Relaxed point defects in YAlSe3 (P21/c)

Each is one defect in a periodic cell, named by the atoms that it adds and removes. Nearby atoms may have rearranged, and its site needn't be the most stable one. Unless it was free, the lattice is the bulk crystal's, which may come from another functional.

One interstitial Y atom (Al16Se48Y17, charge +3), loosely relaxed in r2SCAN+rVV10:
81
Lattice="11.1963 0 7.2719 -1.9168 -11.6059 6.7264 1.9168 -11.6059 -6.7264" pbc="T T T"
Se 3.159 -13.433 -4.306
Se 2.768 -9.096 -3.413
Se 5.674 -11.45 -2.602
Al 1.186 -9.888 -1.787
Y 3.457 -6.512 -1.784
Y 3.988 -13.381 -1.596
Al 6.309 -9.783 -1.096
Se 2.199 -15.669 -0.96
Se 1.647 -11.999 -0.899
Se 2.164 -4.053 -0.89
Se 8.666 -9.892 -0.617
Se 8.009 -13.394 -0.343
Se 1.726 -19.985 -0.06
Se 1.817 -8.366 -0.031
Se 4.727 -5.986 0.755
Se 4.489 -17.735 0.903
Se 5.223 -9.821 1.05
Se 4.536 -13.313 1.15
Se 11.56 -11.235 1.48
Y 2.501 -22.559 1.576
Al 0.136 -19.195 1.572
Y 2.601 -10.94 1.571
Al 0.172 -7.621 1.56
Y 2.904 -15.541 1.798
Al 6.856 -13.503 1.787
Y 3.065 -4.077 1.825
Y 9.198 -9.861 2.133
Al 5.437 -7.713 2.126
Al 12.097 -13.336 2.341
Al 5.127 -19.494 2.419
Se 0.689 -17.087 2.421
Y 9.781 -16.58 2.407
Se 1.132 -13.35 2.415
Se 0.675 -5.492 2.404
Se 7.568 -19.121 2.706
Se 7.701 -7.474 2.857
Se 6.977 -3.914 2.884
Se 7.101 -15.57 2.97
Se 7.519 -11.774 3.227
Se 0.776 -9.184 3.292
Se 10.515 -14.16 3.97
Se 3.825 -11.659 4.085
Se 3.966 -7.786 4.186
Se 4.169 -19.273 4.526
Se 3.563 -15.713 4.504
Se 3.591 -4.233 4.659
Se 10.618 -17.782 4.831
Se 10.756 -6.104 4.769
Se 10.099 -9.973 4.853
Al -0.844 -9.895 4.914
Y 1.359 -6.602 4.889
Al 5.899 -3.702 4.996
Al 5.885 -15.454 5.097
Y 1.951 -13.42 5.145
Al 4.24 -9.875 5.429
Y 8.258 -19.137 5.546
Y 8.649 -7.654 5.49
Al 11.118 -15.682 5.748
Y 8.792 -12.522 5.656
Al 11.111 -3.982 5.706
Y 8.671 -0.673 5.704
Se -0.366 -11.998 5.807
Se 6.526 -9.495 6.143
Se 6.142 -13.397 6.337
Se 7.054 -5.38 6.304
Se 6.525 -17.226 6.493
Y 4.994 -7.05 6.692
Se 9.47 -14.965 7.329
Se 9.505 -3.24 7.336
Se 3.194 -9.78 7.634
Se 2.581 -13.287 7.87
Se 9.564 -11.31 8.112
Se 9.054 -19.17 8.244
Se 9.061 -7.573 8.282
Al 4.921 -13.456 8.419
Y 7.296 -9.913 8.876
Y 7.661 -16.682 9.048
Al 10.056 -13.396 9.064
Se 5.523 -11.732 9.878
Se 8.435 -14.116 10.683
Se 8.086 -9.81 11.577

One interstitial Y atom (Al16Se48Y17, charge +2, atomic moments summing to 0.6 μB), loosely relaxed in r2SCAN+rVV10:
81
Lattice="11.1963 0 7.2719 -1.9168 -11.6059 6.7264 1.9168 -11.6059 -6.7264" pbc="T T T"
Se 3.153 -13.424 -4.314
Se 2.773 -9.105 -3.406
Se 5.683 -11.475 -2.607
Al 1.177 -9.872 -1.78
Y 3.478 -6.517 -1.784
Y 3.963 -13.385 -1.601
Al 6.33 -9.799 -1.12
Se 2.178 -15.643 -0.975
Se 1.631 -11.988 -0.902
Se 2.158 -4.063 -0.898
Se 8.679 -9.905 -0.611
Se 8.011 -13.402 -0.341
Se 1.753 -19.989 -0.05
Se 1.819 -8.352 -0.026
Se 4.733 -5.977 0.746
Se 4.445 -17.683 0.949
Se 5.222 -9.828 1.004
Se 4.529 -13.317 1.139
Se 11.557 -11.245 1.478
Y 2.537 -22.551 1.573
Al 0.155 -19.205 1.571
Y 2.6 -10.933 1.566
Al 0.188 -7.613 1.592
Y 2.881 -15.548 1.778
Al 6.847 -13.499 1.783
Y 3.042 -4.09 1.823
Y 9.212 -9.855 2.139
Al 5.447 -7.727 2.096
Al 12.087 -13.348 2.34
Al 5.179 -19.434 2.408
Se 0.669 -17.093 2.433
Y 9.738 -16.617 2.412
Se 1.123 -13.337 2.417
Se 0.683 -5.497 2.453
Se 7.622 -19.106 2.751
Se 7.712 -7.475 2.827
Se 6.988 -3.914 2.896
Se 7.082 -15.559 2.977
Se 7.508 -11.758 3.209
Se 0.802 -9.189 3.307
Se 10.478 -14.143 3.957
Se 3.819 -11.673 4.071
Se 4.016 -7.798 4.136
Se 4.184 -19.289 4.506
Se 3.552 -15.71 4.503
Se 3.587 -4.207 4.643
Se 10.617 -17.768 4.842
Se 10.723 -6.11 4.773
Al -0.824 -9.894 4.919
Se 10.09 -9.945 4.861
Y 1.49 -6.573 4.983
Al 5.898 -3.72 5.008
Al 5.872 -15.463 5.1
Y 1.948 -13.429 5.137
Al 4.256 -9.879 5.391
Y 8.277 -19.152 5.538
Y 8.578 -7.634 5.49
Al 11.104 -15.657 5.73
Y 8.759 -12.483 5.662
Al 11.1 -3.994 5.709
Y 8.672 -0.681 5.702
Se -0.355 -11.997 5.821
Se 6.549 -9.576 6.118
Se 6.126 -13.409 6.343
Se 6.983 -5.402 6.342
Se 6.539 -17.233 6.487
Y 4.909 -7.144 6.721
Se 9.459 -14.944 7.325
Se 9.495 -3.259 7.34
Se 3.216 -9.753 7.616
Se 2.577 -13.289 7.869
Se 9.556 -11.296 8.121
Se 9.073 -19.177 8.245
Se 9.085 -7.569 8.274
Al 4.913 -13.456 8.43
Y 7.291 -9.868 8.873
Y 7.669 -16.69 9.043
Al 10.052 -13.382 9.061
Se 5.537 -11.726 9.872
Se 8.44 -14.118 10.684
Se 8.106 -9.83 11.58

One interstitial Al atom (Al17Se48Y16, charge +3), relaxed in r2SCAN+rVV10:
81
Lattice="11.1963 0 7.2719 -1.9168 -11.6059 6.7264 1.9168 -11.6059 -6.7264" pbc="T T T"
Se 3.096 -13.411 -4.331
Se 2.732 -9.106 -3.44
Se 5.657 -11.468 -2.621
Al 1.126 -9.867 -1.819
Y 3.464 -6.545 -1.786
Y 3.936 -13.361 -1.616
Al 6.274 -9.764 -1.145
Se 2.178 -15.698 -0.984
Se 2.153 -4.034 -0.995
Se 1.622 -11.967 -0.915
Se 8.638 -9.896 -0.635
Se 7.968 -13.391 -0.461
Se 1.784 -19.89 -0.073
Se 1.774 -8.344 -0.068
Se 4.645 -5.998 0.769
Se 4.61 -17.725 0.892
Se 5.169 -9.806 0.989
Se 4.517 -13.395 1.143
Al 6.856 -17.306 1.444
Se 11.545 -11.174 1.446
Al 0.127 -19.205 1.54
Al 0.127 -7.618 1.513
Y 2.48 -22.561 1.562
Al 6.847 -13.471 1.645
Y 2.578 -10.9 1.56
Y 2.928 -4.075 1.727
Y 2.795 -15.567 1.764
Y 9.166 -9.853 2.132
Al 5.337 -7.732 2.178
Al 5.106 -19.679 2.279
Al 12.038 -13.262 2.34
Se 0.585 -17.099 2.449
Y 10.198 -16.531 2.388
Se 1.144 -13.347 2.412
Se 0.492 -5.447 2.363
Se 7.473 -19.248 2.719
Se 7.659 -7.494 2.787
Se 7.275 -15.521 2.985
Se 6.979 -3.972 2.961
Se 7.49 -11.825 3.147
Se 0.838 -9.083 3.287
Se 10.488 -14.068 4.004
Se 3.76 -11.498 4.086
Se 4.205 -7.644 4.34
Se 4.13 -19.307 4.386
Se 3.536 -15.752 4.443
Se 3.485 -4.176 4.532
Y 1.558 -6.558 4.805
Se 10.562 -17.718 4.878
Se 10.036 -9.874 4.852
Al -0.787 -9.823 4.913
Se 10.488 -6.099 4.87
Al 5.794 -3.78 5.011
Y 2.017 -13.363 5.135
Al 5.791 -15.558 5.157
Al 4.366 -9.738 5.478
Y 8.284 -7.695 5.494
Y 8.249 -19.151 5.565
Y 8.626 -12.329 5.71
Al 11.09 -3.979 5.651
Y 8.657 -0.63 5.66
Al 11.08 -15.613 5.778
Se -0.341 -11.953 5.762
Se 6.681 -9.947 6.137
Se 6.044 -13.497 6.314
Se 6.456 -17.308 6.515
Se 6.643 -5.483 6.555
Se 9.391 -14.898 7.307
Se 9.493 -3.128 7.252
Se 3.129 -9.914 7.563
Se 2.541 -13.364 7.887
Se 9.659 -11.262 8.155
Se 9.035 -19.171 8.253
Se 9.02 -7.588 8.252
Al 4.874 -13.53 8.446
Y 7.343 -9.943 8.857
Y 7.654 -16.701 9.075
Al 10.068 -13.385 9.051
Se 5.53 -11.753 9.829
Se 8.424 -14.11 10.635
Se 8.122 -9.771 11.571

One interstitial Al atom (Al17Se48Y16, charge +2, atomic moments summing to 0.6 μB), loosely relaxed in r2SCAN+rVV10:
81
Lattice="11.1963 0 7.2719 -1.9168 -11.6059 6.7264 1.9168 -11.6059 -6.7264" pbc="T T T"
Se 3.095 -13.409 -4.326
Se 2.726 -9.115 -3.439
Se 5.661 -11.465 -2.626
Al 1.125 -9.861 -1.807
Y 3.463 -6.54 -1.789
Y 3.939 -13.357 -1.612
Al 6.276 -9.764 -1.148
Se 2.164 -15.661 -0.999
Se 2.148 -4.037 -0.998
Se 1.631 -11.957 -0.903
Se 8.635 -9.9 -0.633
Se 7.971 -13.404 -0.441
Se 1.781 -19.901 -0.07
Se 1.769 -8.33 -0.064
Se 4.651 -5.996 0.762
Se 4.602 -17.716 0.882
Se 5.168 -9.803 0.985
Se 4.523 -13.409 1.15
Al 6.874 -17.326 1.412
Se 11.547 -11.17 1.434
Al 0.128 -19.208 1.538
Al 0.132 -7.61 1.541
Y 2.479 -22.566 1.553
Y 2.579 -10.904 1.575
Y 2.788 -15.58 1.743
Al 6.848 -13.482 1.666
Y 2.9 -4.107 1.747
Y 9.174 -9.838 2.133
Al 5.333 -7.728 2.181
Al 5.112 -19.667 2.269
Al 12.039 -13.252 2.348
Se 0.579 -17.096 2.442
Y 10.205 -16.524 2.398
Se 1.142 -13.354 2.417
Se 0.46 -5.429 2.363
Se 7.48 -19.252 2.717
Se 7.657 -7.496 2.794
Se 7.269 -15.556 2.978
Se 6.984 -3.971 2.963
Se 7.49 -11.798 3.131
Se 0.848 -9.092 3.293
Se 10.489 -14.029 4.016
Se 3.777 -11.506 4.09
Se 4.189 -7.638 4.33
Se 4.128 -19.307 4.379
Se 3.551 -15.76 4.43
Se 3.49 -4.166 4.556
Y 1.551 -6.534 4.827
Se 10.558 -17.73 4.898
Se 10.04 -9.878 4.854
Al -0.778 -9.838 4.913
Se 10.491 -6.103 4.867
Al 5.8 -3.79 5.017
Y 2.033 -13.376 5.136
Al 5.805 -15.558 5.152
Y 8.259 -19.162 5.539
Al 4.362 -9.724 5.469
Y 8.29 -7.7 5.511
Al 11.084 -3.979 5.649
Y 8.606 -12.32 5.702
Y 8.643 -0.621 5.657
Al 11.068 -15.608 5.758
Se -0.327 -11.971 5.759
Se 6.678 -9.945 6.131
Se 6.032 -13.501 6.325
Se 6.464 -17.317 6.506
Se 6.681 -5.486 6.538
Se 9.39 -14.903 7.309
Se 9.501 -3.111 7.254
Se 3.121 -9.906 7.555
Se 2.529 -13.383 7.9
Se 9.038 -19.17 8.245
Se 9.651 -11.265 8.151
Se 9.023 -7.592 8.265
Al 4.861 -13.531 8.452
Y 7.337 -9.93 8.852
Al 10.066 -13.383 9.049
Y 7.651 -16.709 9.073
Se 5.528 -11.751 9.824
Se 8.422 -14.102 10.638
Se 8.13 -9.78 11.564

Se in place of one Y atom (Al16Se49Y15, charge +1), relaxed in r2SCAN+rVV10:
80
Lattice="11.1963 0 7.2719 -1.9168 -11.6059 6.7264 1.9168 -11.6059 -6.7264" pbc="T T T"
Se 3.098 -13.365 -4.307
Se 2.738 -9.069 -3.423
Se 5.676 -11.466 -2.617
Al 1.128 -9.831 -1.791
Y 3.511 -6.533 -1.757
Y 3.963 -13.362 -1.581
Al 6.321 -9.73 -1.194
Se 2.119 -4.044 -0.957
Se 2.155 -15.695 -0.866
Se 1.652 -11.935 -0.913
Se 8.644 -9.914 -0.593
Se 7.935 -13.473 -0.37
Se 1.782 -19.897 -0.073
Se 1.783 -8.307 -0.035
Se 4.71 -5.928 0.744
Se 4.604 -17.386 0.885
Se 5.136 -9.773 0.912
Se 4.429 -13.408 1.21
Se 11.527 -11.288 1.438
Al 0.17 -19.177 1.531
Y 2.589 -22.491 1.562
Y 2.567 -10.917 1.592
Al 0.165 -7.563 1.589
Se 2.887 -15.745 1.723
Al 6.786 -13.536 1.753
Y 2.966 -4.015 1.756
Al 5.375 -7.709 2.13
Y 9.234 -9.858 2.165
Al 5.329 -19.253 2.259
Y 9.603 -16.691 2.337
Al 12.018 -13.387 2.349
Se 0.701 -17.017 2.421
Se 1.169 -13.437 2.355
Se 0.655 -5.454 2.502
Se 7.669 -19.089 2.757
Se 7.691 -7.505 2.76
Se 7.057 -15.549 3.002
Se 6.98 -3.931 2.996
Se 7.461 -11.755 3.115
Se 0.832 -9.103 3.314
Se 10.422 -14.113 4.004
Se 3.725 -11.455 4.152
Se 4.161 -19.278 4.332
Se 3.49 -15.78 4.336
Se 4.207 -7.653 4.251
Se 3.511 -4.14 4.521
Se 10.568 -17.745 4.825
Se 10.624 -6.131 4.764
Se 10.043 -9.856 4.888
Al -0.807 -9.835 4.918
Y 1.646 -6.547 4.925
Al 5.837 -15.53 5.06
Y 1.988 -13.386 5.067
Al 5.837 -3.91 5.125
Y 8.249 -19.165 5.52
Al 4.424 -9.678 5.506
Y 8.292 -7.563 5.516
Y 8.589 -12.336 5.681
Al 11.036 -4.018 5.7
Y 8.585 -0.705 5.68
Al 11.038 -15.654 5.758
Se -0.298 -11.936 5.807
Se 6.736 -9.907 6.122
Se 6.007 -13.501 6.321
Se 6.458 -17.285 6.476
Se 6.495 -5.684 6.501
Se 9.386 -14.921 7.335
Se 9.413 -3.306 7.331
Se 3.173 -9.568 7.576
Se 2.564 -13.273 7.831
Se 9.082 -19.146 8.24
Se 9.604 -11.287 8.167
Se 9.089 -7.554 8.243
Al 4.879 -13.508 8.462
Y 7.307 -9.839 8.881
Y 7.608 -16.687 9.033
Al 10.066 -13.393 9.071
Se 5.532 -11.726 9.827
Se 8.432 -14.101 10.693
Se 8.109 -9.838 11.603

Se in place of one Y atom (Al16Se49Y15, charge -1), loosely relaxed in r2SCAN+rVV10:
80
Lattice="11.1963 0 7.2719 -1.9168 -11.6059 6.7264 1.9168 -11.6059 -6.7264" pbc="T T T"
Se 3.064 -13.479 -4.453
Se 2.751 -8.886 -3.273
Se 5.614 -11.439 -2.72
Al 1.141 -9.697 -1.755
Y 3.538 -6.488 -1.838
Y 3.985 -13.247 -1.601
Al 6.262 -9.729 -1.295
Se 2.143 -15.558 -1.025
Se 1.649 -11.843 -0.906
Se 2.153 -4.01 -0.934
Se 8.599 -9.94 -0.613
Se 7.94 -13.497 -0.359
Se 1.699 -19.733 -0.115
Se 1.792 -8.246 0.062
Se 4.844 -5.985 0.678
Se 4.655 -17.501 0.821
Se 5.161 -9.762 0.875
Se 4.466 -13.272 1.157
Se 1.946 -23.036 1.362
Se 11.459 -11.302 1.402
Al 0.17 -19.135 1.622
Y 2.593 -10.823 1.613
Al 0.135 -7.553 1.638
Y 2.89 -15.584 1.72
Y 3.1 -4.195 1.747
Al 6.785 -13.51 1.759
Al 5.286 -19.383 2.097
Y 9.196 -9.849 2.145
Al 5.394 -7.742 2.116
Y 9.519 -16.737 2.321
Al 11.896 -13.398 2.28
Se 0.586 -16.963 2.425
Se 1.16 -13.273 2.489
Se 0.666 -5.436 2.501
Se 7.629 -19.108 2.761
Se 7.703 -7.515 2.772
Se 7.004 -15.544 2.99
Se 7.46 -11.749 3.139
Se 7.143 -3.993 3.122
Se 0.78 -9.104 3.364
Se 10.358 -14.11 3.96
Se 3.767 -11.418 4.146
Se 4.171 -7.664 4.18
Se 4.23 -19.235 4.278
Se 3.531 -15.687 4.46
Se 3.512 -4.079 4.528
Se 10.502 -17.721 4.806
Se 10.597 -6.149 4.844
Se 10.063 -9.837 4.869
Al -0.866 -9.723 5.006
Y 1.639 -6.509 5.001
Al 5.85 -15.507 5.105
Al 5.831 -3.938 5.144
Y 2.11 -13.329 5.225
Y 8.208 -19.199 5.51
Y 8.285 -7.574 5.526
Al 4.391 -9.63 5.56
Y 8.564 -0.731 5.648
Al 11.052 -15.635 5.702
Y 8.634 -12.294 5.693
Al 11.076 -4.035 5.716
Se -0.415 -11.983 5.762
Se 6.743 -9.899 6.09
Se 6.098 -13.484 6.353
Se 6.541 -17.243 6.513
Se 6.45 -5.736 6.501
Se 9.446 -14.88 7.33
Se 9.376 -3.352 7.292
Se 3.127 -9.73 7.533
Se 2.706 -13.549 7.909
Se 9.088 -19.201 8.231
Se 9.56 -11.263 8.184
Se 9.066 -7.568 8.261
Al 4.973 -13.644 8.486
Y 7.218 -9.842 8.861
Y 7.742 -16.731 9.062
Al 10.108 -13.353 9.073
Se 5.534 -11.795 9.825
Se 8.504 -14.107 10.705
Se 8.082 -9.854 11.584

Se in place of one Y atom (Al16Se49Y15, charge -3), loosely relaxed in r2SCAN+rVV10:
80
Lattice="11.1963 0 7.2719 -1.9168 -11.6059 6.7264 1.9168 -11.6059 -6.7264" pbc="T T T"
Se 3.116 -13.485 -4.367
Se 2.812 -8.989 -3.393
Se 5.717 -11.487 -2.611
Al 1.187 -9.702 -1.813
Y 3.598 -6.548 -1.787
Y 3.914 -13.239 -1.706
Al 6.338 -9.798 -1.222
Se 2.143 -15.567 -0.952
Se 1.634 -11.822 -0.888
Se 2.123 -4.155 -0.892
Se 8.675 -9.943 -0.552
Se 1.477 -19.294 -0.362
Se 8.142 -13.519 -0.237
Se 1.808 -8.262 0.02
Se 4.744 -5.952 0.791
Se 4.737 -17.482 0.892
Se 5.193 -9.746 0.927
Se 4.515 -13.283 1.104
Se 11.541 -11.296 1.544
Al 0.195 -19.091 1.625
Y 2.66 -10.884 1.638
Al 0.174 -7.618 1.661
Y 2.959 -15.59 1.777
Al 6.811 -13.473 1.771
Y 2.981 -4.048 1.827
Al 5.292 -19.395 2.149
Y 9.266 -9.85 2.184
Al 5.389 -7.72 2.157
Y 9.498 -16.643 2.284
Al 12.075 -13.433 2.368
Se 1.199 -13.348 2.39
Se 0.633 -16.974 2.528
Se 0.674 -5.538 2.578
Se 7.64 -19.133 2.745
Se 7.706 -7.525 2.802
Se 6.995 -15.486 3.062
Se 7.076 -3.974 3.092
Se 7.47 -11.71 3.174
Se 0.814 -9.222 3.321
Se 10.386 -14.069 3.966
Se 3.711 -11.551 4.215
Se 4.198 -7.741 4.235
Se 4.279 -19.275 4.351
Se 3.451 -15.606 4.549
Se 3.56 -4.052 4.587
Se 10.355 -17.622 4.753
Se 10.537 -6.184 4.839
Se 10.067 -9.833 4.921
Al 5.764 -15.455 5.144
Al -0.768 -9.669 5.073
Y 1.739 -6.471 5.058
Y 1.675 -13.247 5.244
Se -1.14 -12.515 5.182
Al 5.879 -3.876 5.174
Y 8.145 -19.148 5.516
Al 4.342 -9.738 5.584
Y 8.254 -7.613 5.567
Al 11.071 -15.606 5.689
Y 8.644 -12.318 5.722
Al 11.061 -4.076 5.73
Y 8.855 -0.685 5.723
Se 6.702 -9.931 6.188
Se 6.128 -13.477 6.423
Se 6.455 -17.223 6.53
Se 6.462 -5.725 6.491
Se 0.256 -11.119 6.625
Se 9.451 -14.912 7.326
Se 9.456 -3.356 7.353
Se 3.003 -9.68 7.528
Se 2.665 -13.468 7.867
Se 9.096 -19.168 8.235
Se 9.578 -11.295 8.222
Se 9.089 -7.555 8.281
Al 4.912 -13.575 8.51
Y 7.299 -9.839 8.945
Y 7.669 -16.768 9.057
Al 10.111 -13.399 9.094
Se 5.622 -11.8 9.902
Se 8.425 -14.288 10.592
Se 8.128 -9.708 11.664

Se in place of one Y atom (Al16Se49Y15, charge -5), loosely relaxed in r2SCAN+rVV10:
80
Lattice="11.1963 0 7.2719 -1.9168 -11.6059 6.7264 1.9168 -11.6059 -6.7264" pbc="T T T"
Se 3.151 -13.43 -4.399
Se 2.85 -8.984 -3.405
Se 5.717 -11.492 -2.523
Al 1.227 -9.695 -1.827
Y 3.574 -6.507 -1.794
Y 3.87 -13.251 -1.711
Al 6.344 -9.777 -1.167
Se 2.142 -15.558 -0.933
Se 1.617 -11.809 -0.86
Se 2.14 -4.127 -0.899
Se 1.32 -19.155 -0.476
Se 8.682 -9.917 -0.546
Se 8.175 -13.62 -0.23
Se 1.797 -8.237 -0.005
Se 4.691 -6.008 0.794
Se 4.596 -17.623 0.892
Se 5.162 -9.761 0.961
Se 4.515 -13.268 1.092
Se 11.605 -11.305 1.467
Al 0.238 -19.082 1.617
Al 0.118 -7.61 1.61
Al 6.813 -13.485 1.745
Y 2.613 -10.881 1.695
Y 2.958 -15.545 1.819
Y 2.997 -4.023 1.793
Al 5.404 -19.368 2.226
Y 9.506 -16.569 2.242
Y 9.301 -9.917 2.176
Al 5.355 -7.741 2.195
Al 12.106 -13.431 2.335
Se 1.173 -13.306 2.411
Se 0.651 -16.965 2.521
Se 0.667 -5.526 2.512
Se 7.682 -7.616 2.828
Se 7.684 -18.942 2.894
Se 6.969 -15.489 3.032
Se 6.826 -4.165 2.995
Se 7.529 -11.775 3.17
Se 0.757 -9.185 3.287
Se 10.427 -14.034 3.955
Se 3.744 -11.55 4.244
Se 4.233 -19.305 4.342
Se 4.151 -7.736 4.278
Se 3.455 -15.57 4.573
Se 3.488 -4.074 4.606
Se 10.353 -17.502 4.718
Se -1.309 -12.821 4.78
Se 10.598 -6.024 4.849
Se 10.126 -9.851 4.908
Y 1.648 -6.459 4.99
Al 5.763 -15.479 5.136
Al -0.733 -9.701 5.178
Al 5.822 -3.955 5.164
Y 1.534 -13.038 5.326
Al 11.112 -3.721 5.528
Y 8.342 -19.205 5.586
Al 4.509 -9.75 5.556
Y 8.434 -7.549 5.571
Y 8.935 -0.775 5.664
Al 11.049 -15.525 5.756
Y 8.715 -12.377 5.806
Se 6.892 -9.928 6.003
Se 6.468 -17.32 6.424
Se 6.152 -13.53 6.475
Se 6.462 -5.793 6.473
Se 0.654 -10.778 6.65
Se 9.515 -3.363 7.339
Se 9.532 -14.813 7.419
Se 2.655 -13.424 7.882
Se 3.859 -9.817 7.85
Se 9.116 -19.225 8.311
Se 9.331 -11.297 8.323
Se 9.015 -7.563 8.312
Al 4.879 -13.671 8.539
Y 6.904 -9.831 8.83
Y 7.536 -16.888 8.987
Al 9.93 -13.252 9.538
Se 5.554 -11.946 10.013
Se 7.959 -14.482 10.284
Se 8.166 -9.788 11.579

Se in place of one Y atom (Al16Se49Y15, charge -2, atomic moments summing to 0.7 μB), relaxed in r2SCAN+rVV10:
80
Lattice="11.1963 0 7.2719 -1.9168 -11.6059 6.7264 1.9168 -11.6059 -6.7264" pbc="T T T"
Se 3.084 -13.435 -4.393
Se 2.799 -8.995 -3.353
Se 5.663 -11.453 -2.618
Al 1.161 -9.736 -1.815
Y 3.522 -6.512 -1.806
Y 3.9 -13.259 -1.728
Al 6.289 -9.781 -1.207
Se 2.122 -15.609 -0.959
Se 2.122 -4.016 -0.971
Se 1.588 -11.872 -0.913
Se 8.622 -9.934 -0.554
Se 1.611 -19.683 -0.265
Se 8.042 -13.512 -0.3
Se 1.78 -8.284 0.014
Se 4.643 -17.589 0.82
Se 4.678 -5.922 0.777
Se 5.169 -9.725 0.948
Se 4.491 -13.285 1.075
Se 11.459 -11.301 1.535
Al 0.183 -19.174 1.611
Y 2.621 -10.888 1.577
Al 0.126 -7.644 1.625
Y 2.963 -15.594 1.773
Al 6.786 -13.5 1.754
Y 2.855 -4.062 1.783
Al 5.259 -19.36 2.215
Y 9.201 -9.835 2.187
Al 5.351 -7.679 2.151
Y 9.509 -16.674 2.32
Se 0.653 -17.024 2.439
Al 12.033 -13.423 2.369
Se 1.187 -13.337 2.42
Se 0.57 -5.527 2.505
Se 7.609 -19.124 2.759
Se 7.674 -7.488 2.797
Se 6.953 -15.533 3.019
Se 7.08 -3.981 3.095
Se 7.474 -11.761 3.165
Se 0.803 -9.196 3.33
Se 10.361 -14.125 3.967
Se 3.822 -11.513 4.116
Se 4.158 -7.677 4.248
Se 4.225 -19.248 4.376
Se 3.461 -15.594 4.543
Se 3.508 -4.09 4.537
Se 10.408 -17.696 4.801
Se 10.581 -6.157 4.836
Al -0.892 -9.824 4.936
Se 10.05 -9.818 4.911
Y 1.61 -6.491 4.969
Al 5.776 -15.455 5.137
Y 1.847 -13.153 5.231
Al 5.824 -3.905 5.152
Y 8.137 -19.159 5.535
Al 4.437 -9.71 5.475
Y 8.274 -7.559 5.549
Se -0.783 -12.092 5.572
Al 11.047 -15.64 5.711
Y 8.672 -12.32 5.71
Al 11.045 -4.042 5.72
Y 8.703 -0.704 5.744
Se 6.755 -9.905 6.107
Se 6.125 -13.458 6.416
Se 6.463 -17.213 6.537
Se 6.451 -5.712 6.509
Se 1.183 -10.971 7.022
Se 9.443 -14.901 7.345
Se 9.416 -3.325 7.33
Se 3.398 -9.818 7.665
Se 2.677 -13.547 7.903
Se 9.082 -19.172 8.238
Se 9.553 -11.282 8.223
Se 9.039 -7.58 8.281
Al 4.957 -13.587 8.523
Y 7.223 -9.86 8.888
Y 7.69 -16.721 9.067
Al 10.107 -13.381 9.099
Se 5.562 -11.805 9.916
Se 8.447 -14.171 10.659
Se 8.019 -9.769 11.596

Se in place of one Y atom (Al16Se49Y15, charge -4, atomic moments summing to 0.7 μB), loosely relaxed in r2SCAN+rVV10:
80
Lattice="11.1963 0 7.2719 -1.9168 -11.6059 6.7264 1.9168 -11.6059 -6.7264" pbc="T T T"
Se 3.116 -13.463 -4.358
Se 2.851 -9.004 -3.389
Se 5.69 -11.474 -2.562
Al 1.222 -9.703 -1.815
Y 3.593 -6.538 -1.796
Y 3.886 -13.238 -1.692
Al 6.344 -9.778 -1.196
Se 2.148 -15.556 -0.936
Se 1.606 -11.82 -0.854
Se 2.136 -4.152 -0.908
Se 8.68 -9.924 -0.546
Se 1.51 -19.305 -0.359
Se 8.131 -13.548 -0.276
Se 1.807 -8.249 0.013
Se 4.721 -5.97 0.787
Se 4.677 -17.552 0.857
Se 5.187 -9.737 0.949
Se 4.524 -13.265 1.112
Se 11.573 -11.309 1.497
Al 0.242 -19.098 1.638
Al 0.132 -7.607 1.62
Al 6.831 -13.48 1.747
Y 2.645 -10.875 1.67
Y 2.982 -15.567 1.797
Y 2.986 -4.016 1.797
Al 5.373 -19.352 2.183
Y 9.292 -9.892 2.189
Al 5.382 -7.712 2.178
Y 9.535 -16.629 2.308
Al 12.075 -13.434 2.366
Se 1.183 -13.329 2.368
Se 0.675 -16.977 2.517
Se 0.655 -5.51 2.505
Se 7.709 -7.566 2.813
Se 7.67 -18.974 2.857
Se 6.99 -15.491 3.033
Se 6.901 -4.111 3.008
Se 7.517 -11.758 3.177
Se 0.78 -9.187 3.298
Se 10.404 -14.068 3.99
Se 3.72 -11.519 4.24
Se 4.26 -19.283 4.334
Se 4.173 -7.713 4.256
Se 3.469 -15.583 4.561
Se 3.521 -4.052 4.583
Se 10.412 -17.583 4.794
Se -1.273 -12.759 4.848
Se 10.599 -6.073 4.841
Se 10.115 -9.835 4.923
Y 1.677 -6.421 4.979
Al 5.783 -15.457 5.132
Al -0.788 -9.679 5.081
Y 1.618 -13.192 5.233
Al 5.852 -3.924 5.163
Y 8.278 -19.181 5.577
Al 4.46 -9.716 5.568
Y 8.393 -7.544 5.574
Al 11.087 -3.829 5.616
Y 8.885 -0.75 5.686
Al 11.048 -15.557 5.782
Y 8.704 -12.35 5.795
Se 6.838 -9.907 6.013
Se 6.479 -17.271 6.465
Se 6.147 -13.501 6.456
Se 6.483 -5.748 6.495
Se 0.348 -11.055 6.584
Se 9.512 -14.831 7.441
Se 9.479 -3.362 7.362
Se 3.574 -9.806 7.772
Se 2.643 -13.426 7.85
Se 9.132 -19.197 8.29
Se 9.378 -11.271 8.315
Se 9.03 -7.578 8.318
Al 4.87 -13.645 8.514
Y 6.943 -9.845 8.832
Y 7.594 -16.829 9.011
Al 9.974 -13.256 9.454
Se 5.538 -11.916 9.984
Se 8.055 -14.435 10.396
Se 8.127 -9.759 11.575
